Relaxed point defects in Y2Pt3In5 (Cmc21)

Each is one defect in a periodic cell, named by the atoms that it adds and removes. Nearby atoms may have rearranged, and its site needn't be the most stable one. Unless it was free, the lattice is the bulk crystal's, which may come from another functional.

One Y vacancy (In40Pt24Y15), relaxed in r2SCAN:
79
Lattice="2.2268 -13.2787 0 6.6805 13.2787 7.2742 -6.6805 -13.2787 7.2742" pbc="T T T"
Pt -0.042 -2.856 1.901
Pt 0 -12.1 2.037
Pt 2.23 1.165 2.025
In 2.226 -7.706 2.106
In 2.232 -10.654 2.71
In 0.085 -5.45 2.682
Y -0.009 -0.598 3.617
Y 4.454 -0.601 3.612
In 2.232 -3.295 3.736
In 0.003 -16.588 3.82
Y 0.014 -8.601 4.216
Y 4.435 -8.592 4.232
Pt 2.234 -6.059 4.296
Pt -2.232 -6.041 4.321
In -0.015 -11.871 4.847
In 2.224 1.417 4.825
Pt -2.236 -10.361 5.533
Pt 2.219 -10.364 5.499
Pt 4.457 2.919 5.521
Pt 0.002 -14.48 5.64
Pt -4.451 -14.439 5.648
Pt 6.68 -1.204 5.642
In 0.012 -5.509 5.745
In 4.453 -5.502 5.743
Pt 2.226 -1.174 5.664
In -2.334 -18.766 5.907
In 4.439 -2.615 6.349
In -2.259 -15.916 6.382
In -2.191 -7.785 6.418
In 2.218 -7.796 6.417
In 0.012 -2.617 6.35
In 4.415 5.495 6.42
Y -4.422 -25.988 7.262
Y -2.25 -12.705 7.261
Y 2.251 -12.663 7.253
Y 4.434 0.608 7.257
In -4.46 -10.03 7.444
In -0.001 -9.992 7.444
In 6.684 3.246 7.446
In 2.212 3.305 7.441
Pt 0.011 -7.201 7.938
Pt 4.427 -7.191 7.931
Y -2.201 -4.665 7.881
Y 2.23 -4.68 7.913
Y 4.436 8.618 7.875
Pt -2.159 -20.587 7.95
Pt 6.607 5.967 7.954
In 0.038 -14.674 8.443
In 6.655 -1.395 8.444
In -4.445 -14.764 8.454
In 2.231 -1.415 8.489
Pt -2.173 -16.137 9.173
Pt 0.004 -2.927 9.154
Pt 4.457 -2.923 9.156
Pt -0.004 -12.097 9.295
Pt 2.225 1.191 9.277
In 2.222 -7.791 9.409
In 4.398 5.528 9.446
In -2.184 -7.749 9.454
In -2.299 -18.73 9.957
In -2.219 -10.662 10.005
In 2.224 -10.676 10.019
In 4.448 2.617 10.013
In 0.006 -5.485 10.105
In 4.462 -5.482 10.101
Y -0.011 -0.614 10.906
Y 4.456 -0.608 10.904
In 0.007 -16.587 11.095
In 2.231 -3.304 11.115
Y 0.027 -8.584 11.597
Y 4.429 -8.576 11.591
Pt 2.235 -6.095 11.558
Pt -2.207 -6.04 11.598
In 0.002 -11.875 12.114
In 2.221 1.423 12.087
Pt 2.225 -10.359 12.816
In 0.124 -5.488 13.187
In 0.032 -2.635 13.657
In 2.226 -7.756 13.757
